Relaxed crystal structures

ErTa3C4 (Cmmm), relaxed in r2SCAN:
{"group": "Cmmm", "cell": {"a": 6.492, "b": 9.113, "c": 3.212}, "sites": [["Er", "2a", 0, 0, 0], ["Ta", "2b", 0.5, 0, 0], ["Ta", "4f", 0.25, 0.25, 0.5], ["C", "4h", 0.2676, 0, 0.5], ["C", "4i", 0, 0.2575, 0]]}

Hf2Ta2NbC5 (R3m), relaxed in r2SCAN:
{"group": "R3m", "cell": {"a": 3.207, "c": 39.244}, "sites": [["Hf", "3a", 0, 0, 0], ["Hf", "3a", 0, 0, 0.402], ["Ta", "3a", 0, 0, 0.2008], ["Ta", "3a", 0, 0, 0.5993], ["Nb", "3a", 0, 0, 0.8028], ["C", "3a", 0, 0, 0.1033], ["C", "3a", 0, 0, 0.2981], ["C", "3a", 0, 0, 0.5024], ["C", "3a", 0, 0, 0.7008], ["C", "3a", 0, 0, 0.9002]]}
